Relaxed surfaces of PdTe (P63/mmc)

Miller indices refer to the conventional cell with roughly a = 4.2 Å, c = 5.7 Å. A slab's termination, or an adsorbate's site, needn't be the most stable one. Unless it was free, the lattice is the bulk crystal's, which may come from another functional.

A (10-10) slab with O added as an adsorbate (OPd8Te8), relaxed in RPBE with the first 8 atoms held:
17
Lattice="4.2456 5.8042 0 -4.2456 5.8042 0 0 0 20.408" pbc="T T F"
Te 0 4.353 6.04
Te 0 10.157 6.04
Pd -2.123 2.928 7.209
Pd 2.123 2.928 7.209
Pd -2.123 5.779 7.209
Pd 2.123 5.779 7.209
Te 0 1.451 8.161
Te 0 7.255 8.161
Te 2.123 4.268 9.759
Te -2.123 4.431 9.758
Pd -0.081 2.862 10.714
Pd 0.079 5.836 10.713
Pd 4.166 5.836 10.713
Pd 0.081 8.666 10.714
Te -2.123 7.245 11.859
Te 2.123 7.251 11.949
O -2.123 7.22 13.701

A (10-10) slab with O added as an adsorbate (OPd8Te8), relaxed in RPBE with the first 8 atoms held:
17
Lattice="4.2456 5.8042 0 -4.2456 5.8042 0 0 0 20.408" pbc="T T F"
Te 0 4.353 6.04
Te 0 10.157 6.04
Pd -2.123 2.928 7.209
Pd 2.123 2.928 7.209
Pd -2.123 5.779 7.209
Pd 2.123 5.779 7.209
Te 0 1.451 8.161
Te 0 7.255 8.161
Te -2.141 4.359 9.661
Te 2.162 4.362 9.7
Pd 0.16 2.832 10.566
Pd -0.058 5.716 10.715
Pd 4.217 5.816 10.72
Pd -0.108 8.726 10.727
Te -2.124 7.2 11.884
O 1.728 8.269 12.028
Te 2.042 6.388 12.261

A (10-10) slab with O added as an adsorbate (OPd8Te8), relaxed in RPBE with the first 8 atoms held:
17
Lattice="4.2456 5.8042 0 -4.2456 5.8042 0 0 0 20.408" pbc="T T F"
Te 0 4.353 6.04
Te 0 10.157 6.04
Pd -2.123 2.928 7.209
Pd 2.123 2.928 7.209
Pd -2.123 5.779 7.209
Pd 2.123 5.779 7.209
Te 0 1.451 8.161
Te 0 7.255 8.161
Te -2.123 4.389 9.633
Te 2.123 4.328 9.72
Pd 0.084 2.87 10.632
Pd -0.084 8.674 10.632
Pd -0.019 5.759 10.706
Pd 0.019 11.563 10.706
Te -2.123 7.223 11.87
O 2.123 8.262 11.856
Te 2.123 6.374 12.236
